Relaxed surfaces of FeRh (Pm-3m)

Miller indices refer to the conventional cell with roughly a = 3.0 Å. A slab's termination, or an adsorbate's site, needn't be the most stable one. Unless it was free, the lattice is the bulk crystal's, which may come from another functional.

A (110) slab (7 Fe and 7 Rh atoms, net moment 30.8 μB), relaxed in r2SCAN:
14
Lattice="2.9923 0 0 0 4.2318 0 0 0 27.0354" pbc="T T F"
Fe 0 0 7.103
Rh 1.496 2.116 7.284
Rh 1.496 0 9.291
Fe 0 2.116 9.256
Fe 0 0 11.397
Rh 1.496 2.116 11.404
Rh 1.496 0 13.518
Fe 0 2.116 13.518
Fe 0 0 15.638
Rh 1.496 2.116 15.631
Rh 1.496 0 17.745
Fe 0 2.116 17.779
Rh 1.496 2.116 19.751
Fe 0 0 19.933

A (211) slab (9 Fe and 9 Rh atoms, net moment 39.9 μB), relaxed in r2SCAN:
18
Lattice="4.2318 0 0 0 5.1829 0 0 0 24.1129" pbc="T T F"
Fe 0 5.107 7.245
Rh 0 2.54 7.356
Fe 2.116 3.457 8.262
Rh 2.116 0.789 8.394
Fe 0 1.726 9.607
Rh 0 4.318 9.642
Fe 2.116 0.004 10.816
Rh 2.116 2.598 10.831
Rh 0 0.864 12.056
Fe 0 3.455 12.056
Fe 2.116 1.724 13.297
Rh 2.116 4.313 13.282
Fe 0 0.002 14.506
Rh 0 2.592 14.471
Rh 2.116 0.938 15.719
Fe 2.116 3.453 15.851
Rh 0 4.371 16.757
Fe 0 1.803 16.868

A (210) slab (16 Fe and 16 Rh atoms, net moment 70.9 μB), relaxed in r2SCAN:
32
Lattice="2.9923 0 0 0 13.3821 0 0 0 25.0457" pbc="T T F"
Fe 0 0.022 7.286
Rh 1.496 1.979 7.963
Rh 1.496 8.704 8.009
Fe 0 4.026 8.408
Fe 0 10.664 8.426
Rh 1.496 5.941 9.237
Rh 1.496 12.638 9.157
Fe 0 1.316 9.834
Fe 0 7.976 9.815
Rh 1.496 3.34 10.502
Rh 1.496 10.03 10.525
Fe 0 5.358 11.149
Fe 0 12.022 11.183
Rh 1.496 0.659 11.85
Rh 1.496 7.37 11.88
Fe 0 2.677 12.516
Fe 0 9.367 12.53
Rh 1.496 4.674 13.166
Rh 1.496 11.385 13.196
Fe 0 0.022 13.863
Fe 0 6.686 13.897
Rh 1.496 2.014 14.521
Rh 1.496 8.704 14.544
Fe 0 4.068 15.231
Fe 0 10.728 15.212
Rh 1.496 6.103 15.809
Rh 1.496 12.789 15.889
Fe 0 1.38 16.62
Fe 0 8.018 16.638
Rh 1.496 3.339 17.036
Rh 1.496 10.065 17.083
Fe 0 12.022 17.759

A (111) slab (7 Fe and 7 Rh atoms, net moment 31.1 μB), relaxed in r2SCAN with the first 6 atoms held:
14
Lattice="4.2318 0 0 2.1159 3.6649 0 0 0 25.5696" pbc="T T F"
Rh 2.116 1.222 10.625
Fe 4.232 2.443 11.489
Rh 0 0 12.353
Fe 2.116 1.222 13.217
Rh 4.232 2.443 14.081
Fe 0 0 14.944
Rh 0 0 7.339
Fe 2.116 1.222 8.036
Rh 4.232 2.443 8.904
Fe 0 0 9.738
Rh 2.116 1.222 15.768
Fe 4.232 2.443 16.874
Rh 0 0 17.429
Fe 2.116 1.222 18.223
